Relaxed point defects in Zr5BN4 (I4/m)

Each is one defect in a periodic cell, named by the atoms that it adds and removes. Nearby atoms may have rearranged, and its site needn't be the most stable one. Unless it was free, the lattice is the bulk crystal's, which may come from another functional.

Pd in place of one Zr atom (B8N32PdZr39), relaxed in r2SCAN:
80
Lattice="-7.3602 7.3602 0 7.3602 0 9.2579 14.7204 14.7204 18.5157" pbc="T T T"
N -1.455 4.422 2.316
Zr -5.168 8.137 2.267
N 0.75 5.142 4.641
N -2.226 6.606 4.631
Zr -0.003 7.367 4.634
Zr -2.962 8.821 4.624
Zr 1.459 2.954 4.671
N 4.429 1.453 6.946
N 2.92 5.916 6.949
B -0.003 7.369 6.946
N -1.455 11.782 6.942
Zr 3.694 3.666 6.951
Zr 0.742 5.158 6.958
Zr 2.192 8.137 6.991
Zr -0.708 9.595 6.982
N 6.498 2.189 9.258
Zr 5.942 4.377 9.258
Zr 2.974 5.87 9.258
N 5.134 6.619 9.258
Zr 0.009 7.403 9.258
N 2.222 7.949 9.258
Zr 4.409 8.815 9.258
Pd 2.013 10.229 9.258
N 0.659 12.63 9.258
Zr 8.086 5.116 11.516
Zr 5.134 6.623 11.569
B 7.351 7.357 11.577
N 4.417 8.826 11.571
Zr 6.619 9.581 11.562
Zr 3.65 11.042 11.576
N 5.9 11.802 11.582
N 2.909 13.241 11.57
Zr 2.201 15.439 11.561
N 8.767 2.925 11.741
Zr 8.819 10.315 13.844
Zr 10.302 5.897 13.883
N 9.574 8.118 13.886
N 6.599 9.581 13.882
B 3.684 11.046 13.889
Zr 5.903 11.772 13.892
N 8.111 12.502 13.875
N 5.134 13.967 13.885
Zr 4.398 16.181 13.891
N 8.767 10.286 16.033
Zr 12.494 6.623 16.204
N 11.777 8.826 16.203
Zr 11.011 11.042 16.197
N 10.27 13.241 16.204
B 7.351 14.718 16.197
Zr 9.562 15.439 16.212
Zr 6.619 16.941 16.211
N 5.9 19.162 16.192
Zr 8.086 12.476 16.257
Zr 14.697 7.389 18.516
N 13.968 9.587 18.516
B 11.172 11.097 18.516
Zr 13.253 11.784 18.516
Zr 10.262 13.231 18.516
N 12.495 13.982 18.516
N 9.565 15.465 18.516
Zr 11.745 16.161 18.516
Zr 8.824 17.671 18.516
B 11.034 18.39 18.516
N 8.111 19.864 18.516
N 16.171 10.288 20.822
Zr 15.462 12.518 20.815
Zr 12.495 13.997 20.821
B 14.718 14.729 20.828
N 11.789 16.174 20.828
Zr 14.012 16.956 20.791
Zr 11.055 18.386 20.822
N 10.28 20.637 20.824
Zr 17.662 13.257 23.149
Zr 14.717 14.727 23.139
N 16.934 15.478 23.146
N 13.959 16.941 23.15
B 11.045 18.406 23.142
Zr 13.264 19.132 23.14
Zr 19.855 13.997 25.468
N 16.171 17.648 25.468

Pd in place of one B atom (B7N32PdZr40), relaxed in r2SCAN:
80
Lattice="-7.3602 7.3602 0 7.3602 0 9.2579 14.7204 14.7204 18.5157" pbc="T T T"
N -1.452 4.465 2.316
Zr -4.953 8.169 2.316
Zr 1.466 2.944 4.624
B 3.683 3.682 4.633
N 0.745 5.15 4.628
N -2.209 6.62 4.628
Zr -2.942 8.83 4.645
N 4.438 1.459 6.948
Zr 3.683 3.682 6.945
Zr 0.755 5.13 6.928
N 2.928 5.905 6.947
B 0.003 7.362 6.901
Zr 2.235 8.113 6.928
Zr -0.748 9.594 6.928
N -1.454 11.797 6.942
Zr 0.003 7.362 9.09
N 6.614 2.216 9.243
Zr 5.895 4.417 9.244
N 2.218 8.111 9.243
Zr 4.419 8.83 9.244
B 3.683 3.682 9.256
Zr 2.946 5.899 9.265
N 5.152 6.62 9.261
Zr 7.363 7.362 9.269
Zr 1.466 10.305 9.265
N 0.745 12.51 9.261
N 8.809 2.926 11.573
Zr 8.137 5.158 11.573
Zr 5.159 6.589 11.573
B 7.363 7.362 11.573
N 4.466 8.817 11.573
Zr 6.59 9.566 11.573
Zr 3.683 11.042 11.573
N 5.918 11.798 11.573
N 2.9 13.267 11.573
Zr 2.207 15.495 11.573
Zr 10.308 5.893 13.903
Zr 7.363 7.362 13.878
N 9.575 8.104 13.886
N 6.622 9.574 13.886
Zr 8.832 10.307 13.903
B 11.043 11.042 13.891
Zr 5.901 11.779 13.882
N 8.113 12.508 13.904
N 5.149 13.973 13.904
Zr 4.421 16.185 13.882
Zr 7.363 14.722 14.057
Zr 12.491 6.61 16.219
N 11.798 8.819 16.199
N 8.82 10.287 16.205
Zr 11.043 11.042 16.202
Zr 8.115 12.49 16.219
N 10.288 13.265 16.199
B 7.363 14.722 16.246
Zr 9.595 15.474 16.219
Zr 6.612 16.954 16.219
N 5.906 19.157 16.205
N 13.982 9.574 18.519
B 11.043 11.042 18.514
Zr 13.261 11.779 18.523
Zr 10.308 13.254 18.502
N 12.509 13.973 18.501
N 9.575 15.464 18.519
Zr 11.781 16.185 18.523
Zr 8.832 17.667 18.502
N 8.113 19.868 18.501
N 16.178 10.259 20.831
Zr 15.531 12.318 20.831
Zr 12.319 13.915 20.831
Pd 14.724 14.722 20.831
N 11.799 16.167 20.831
Zr 13.917 17.126 20.831
Zr 11.043 18.402 20.831
N 10.288 20.637 20.831
Zr 17.666 13.26 23.14
N 16.938 15.472 23.162
N 13.974 16.937 23.162
Zr 13.255 19.137 23.161
Zr 19.852 13.971 25.444
N 16.18 17.647 25.457

Pd in place of one N atom (B8N31PdZr40), relaxed in r2SCAN:
80
Lattice="-7.3602 7.3602 0 7.3602 0 9.2579 14.7204 14.7204 18.5157" pbc="T T T"
N -1.487 4.425 2.341
Zr -5.135 8.089 2.338
N -2.218 6.615 4.633
Zr -0.017 7.39 4.638
Zr -2.945 8.83 4.627
Zr 1.476 2.917 4.653
N 0.745 5.151 4.689
N 4.432 1.464 6.934
Zr 3.669 3.668 6.931
Zr 0.734 5.147 6.936
N 2.931 5.894 6.948
B 0.01 7.36 6.947
Zr 2.226 8.089 6.922
N -1.487 11.786 6.919
Zr -0.721 9.598 6.952
N 6.596 2.208 9.259
Zr 5.762 4.368 9.259
Zr 2.93 5.904 9.259
N 5.114 6.617 9.259
N 2.248 8.063 9.259
Zr 4.409 8.829 9.259
Zr 1.502 10.089 9.259
Pd 0.798 12.536 9.259
N 8.834 2.905 11.595
Zr 5.154 6.623 11.569
B 7.363 7.355 11.582
N 4.431 8.819 11.582
Zr 6.621 9.587 11.598
Zr 3.666 11.047 11.566
N 5.9 11.795 11.569
N 2.969 13.271 11.605
Zr 2.213 15.436 11.562
Zr 8.104 5.117 11.795
N 8.106 12.511 13.829
B 11.037 3.679 13.883
Zr 10.325 5.908 13.902
N 9.591 8.112 13.885
N 6.603 9.58 13.888
Zr 8.836 10.278 13.865
B 11.037 11.04 13.892
Zr 5.887 11.76 13.872
N 5.142 13.975 13.885
Zr 4.415 16.19 13.891
Zr 8.104 12.478 15.982
Zr 12.514 6.624 16.207
N 11.792 8.819 16.194
N 8.835 10.265 16.181
Zr 11.026 11.047 16.21
N 10.329 13.271 16.171
B 7.363 14.715 16.193
Zr 9.573 15.436 16.214
Zr 6.621 16.947 16.178
N 5.9 19.156 16.207
Zr 14.636 7.564 18.517
N 13.958 9.625 18.517
B 11.039 11.055 18.517
Zr 13.273 11.759 18.517
Zr 10.523 13.361 18.517
N 12.569 13.987 18.517
Zr 14.711 14.705 18.517
N 9.584 15.514 18.517
Zr 11.791 16.197 18.517
Zr 8.827 17.668 18.517
B 11.018 18.399 18.517
N 8.113 19.861 18.517
N 16.18 10.293 20.826
Zr 15.454 12.507 20.84
B 14.73 14.72 20.829
N 11.793 16.185 20.842
Zr 13.999 16.958 20.824
Zr 11.029 18.388 20.845
N 10.291 20.614 20.828
Zr 12.515 14.007 20.861
Zr 17.685 13.268 23.131
Zr 14.703 14.75 23.138
N 16.951 15.472 23.149
N 13.963 16.94 23.146
Zr 13.248 19.12 23.161
Zr 19.876 14.007 25.431
N 16.18 17.653 25.466
